Relaxed crystal structures

La2NCl2F (Ibam), relaxed in r2SCANh:
{"group": "Ibam", "cell": {"a": 5.936, "b": 13.865, "c": 5.922}, "sites": [["La", "8j", 0.2162, 0.0905, 0], ["N", "4a", 0, 0, 0.25], ["Cl", "8j", 0.2275, 0.3165, 0], ["F", "4b", 0.5, 0, 0.25]]}

LaWN3 (R3c), relaxed in r2SCANh:
{"group": "R3c", "cell": {"a": 5.669, "c": 13.918}, "sites": [["La", "6a", 0, 0, 0.257], ["W", "6a", 0, 0, 0.0096], ["N", "18b", 0.5484, 0.0003, 0.2382]]}

LaMoN3 (R3c), relaxed in r2SCANh:
{"group": "R3c", "cell": {"a": 5.679, "c": 14.032}, "sites": [["La", "6a", 0, 0, 0.257], ["Mo", "6a", 0, 0, 0.0105], ["N", "18b", 0.5505, -0.0022, 0.2341]]}

La2Ta2N5F (Cm), relaxed in r2SCANh:
{"group": "Cm", "cell": {"a": 8.124, "b": 8.194, "c": 5.739, "beta": 134.8}, "sites": [["La", "2a", 0, 0, 0], ["La", "2a", 0.4503, 0, 0.9509], ["Ta", "4b", 0.457, 0.2702, 0.455], ["N", "2a", 0.8929, 0, 0.3874], ["N", "4b", 0.2337, 0.1995, 0.9905], ["N", "4b", 0.2349, 0.2068, 0.4904], ["F", "2a", 0.5689, 0, 0.5825]]}

La2Nb2N5F (Cm), relaxed in r2SCANh:
{"group": "Cm", "cell": {"a": 8.157, "b": 8.197, "c": 5.764, "beta": 134.59}, "sites": [["La", "2a", 0, 0, 0], ["La", "2a", 0.446, 0, 0.9441], ["Nb", "4b", 0.4451, 0.2684, 0.443], ["N", "2a", 0.8881, 0, 0.3844], ["N", "4b", 0.2386, 0.1982, 0.9948], ["N", "4b", 0.2387, 0.2022, 0.4895], ["F", "2a", 0.5762, 0, 0.5844]]}

LaTiN2F (Cc), relaxed in r2SCANh:
{"group": "Cc", "cell": {"a": 9.766, "b": 5.783, "c": 5.564, "beta": 124.41}, "sites": [["La", "4a", 0, 0.23, 0], ["Ti", "4a", 0.2414, 0.2967, 0.7306], ["N", "4a", 0.0051, 0.2084, 0.508], ["N", "4a", 0.2348, 0.4376, 0.4231], ["F", "4a", 0.2703, 0.0529, 0.0779]]}

LaTiN2F (Imm2), relaxed in r2SCANh:
{"group": "Imm2", "cell": {"a": 5.741, "b": 7.833, "c": 5.799}, "sites": [["La", "2a", 0, 0, 0], ["La", "2b", 0, 0.5, 0.0532], ["Ti", "4d", 0, 0.2449, 0.5546], ["N", "8e", 0.2423, 0.2025, 0.7589], ["F", "2a", 0, 0, 0.4295], ["F", "2b", 0, 0.5, 0.6021]]}

La2NTeF (Cmme), relaxed in r2SCANh:
{"group": "Cmme", "cell": {"a": 5.914, "b": 13.237, "c": 5.952}, "sites": [["La", "8m", 0, 0.0941, 0.2164], ["N", "4a", 0.25, 0, 0], ["F", "4b", 0.25, 0, 0.5], ["Te", "4g", 0, 0.25, 0.7482]]}

La2Nb2N5Cl (Imm2), relaxed in r2SCANh:
{"group": "Imm2", "cell": {"a": 5.78, "b": 8.63, "c": 6.022}, "sites": [["La", "2a", 0, 0, 0], ["La", "2b", 0, 0.5, 0.1102], ["Nb", "4d", 0, 0.2238, 0.4924], ["N", "2a", 0, 0, 0.4418], ["N", "8e", 0.2438, 0.3028, 0.3078], ["Cl", "2b", 0, 0.5, 0.6569]]}

La4N2Te3 (C2/m), relaxed in r2SCANh:
{"group": "C2/m", "cell": {"a": 14.487, "b": 4.327, "c": 9.871, "beta": 121.65}, "sites": [["La", "4i", 0.8731, 0, 0.5859], ["La", "4i", 0.309, 0, 0.8613], ["N", "4i", 0.3059, 0, 0.6353], ["Te", "4i", 0.3845, 0, 0.2766], ["Te", "2a", 0, 0, 0]]}

La2Y2N2Te3 (C2/m), relaxed in r2SCANh:
{"group": "C2/m", "cell": {"a": 14.202, "b": 4.211, "c": 9.574, "beta": 121.89}, "sites": [["La", "4i", 0.875, 0, 0.585], ["Y", "4i", 0.3152, 0, 0.8645], ["N", "4i", 0.3096, 0, 0.6391], ["Te", "4i", 0.3714, 0, 0.2566], ["Te", "2a", 0, 0, 0]]}

La2Ac2N2Te3 (C2/m), relaxed in r2SCANh:
{"group": "C2/m", "cell": {"a": 14.712, "b": 4.393, "c": 9.99, "beta": 121.57}, "sites": [["Ac", "4i", 0.879, 0, 0.5881], ["La", "4i", 0.3114, 0, 0.8616], ["N", "4i", 0.3084, 0, 0.6417], ["Te", "4i", 0.3804, 0, 0.274], ["Te", "2a", 0, 0, 0]]}

La3AcN2Te3 (Cm), relaxed in r2SCANh:
{"group": "Cm", "cell": {"a": 14.625, "b": 4.36, "c": 9.92, "beta": 121.57}, "sites": [["Ac", "2a", 0.879, 0, 0.588], ["La", "2a", 0.1276, 0, 0.4152], ["La", "2a", 0.3081, 0, 0.8622], ["La", "2a", 0.6869, 0, 0.1384], ["N", "2a", 0.3039, 0, 0.6377], ["N", "2a", 0.6894, 0, 0.3608], ["Te", "2a", 0.3802, 0, 0.2753], ["Te", "2a", 0.6168, 0, 0.725], ["Te", "2a", -0.0023, 0, 0.0027]]}

La3YN2Te3 (Cm), relaxed in r2SCANh:
{"group": "Cm", "cell": {"a": 14.379, "b": 4.264, "c": 9.744, "beta": 121.9}, "sites": [["La", "2a", 0.874, 0, 0.5855], ["La", "2a", 0.1261, 0, 0.4144], ["Y", "2a", 0.3128, 0, 0.8556], ["La", "2a", 0.6882, 0, 0.1307], ["N", "2a", 0.3086, 0, 0.6356], ["N", "2a", 0.6927, 0, 0.3611], ["Te", "2a", 0.3842, 0, 0.2682], ["Te", "2a", 0.6284, 0, 0.7323], ["Te", "2a", 0.9918, 0, 0.997]]}

La3AcN2Te3 (Cm), relaxed in r2SCANh:
{"group": "Cm", "cell": {"a": 15.27, "b": 4.201, "c": 8.194, "beta": 98.93}, "sites": [["La", "2a", 0.312, 0, 0.861], ["La", "2a", 0.7435, 0, 0.1928], ["Ac", "2a", 0.5881, 0, 0.7458], ["La", "2a", 0.4607, 0, 0.2988], ["N", "2a", 0.732, 0, 0.9011], ["N", "2a", 0.3263, 0, 0.157], ["Te", "2a", 0.8998, 0, 0.5637], ["Te", "2a", 0.1562, 0, 0.4805], ["Te", "2a", 0.0233, 0, 0.028]]}

La3AcN2Te3 (Cm), relaxed in r2SCANh:
{"group": "Cm", "cell": {"a": 14.625, "b": 4.362, "c": 10.025, "beta": 121.82}, "sites": [["La", "2a", 0.873, 0, 0.586], ["La", "2a", 0.1309, 0, 0.415], ["Ac", "2a", 0.3088, 0, 0.8673], ["La", "2a", 0.6937, 0, 0.1444], ["N", "2a", 0.3056, 0, 0.6298], ["N", "2a", 0.6959, 0, 0.3646], ["Te", "2a", 0.3849, 0, 0.276], ["Te", "2a", 0.6111, 0, 0.7186], ["Te", "2a", 0.0054, 0, 0]]}
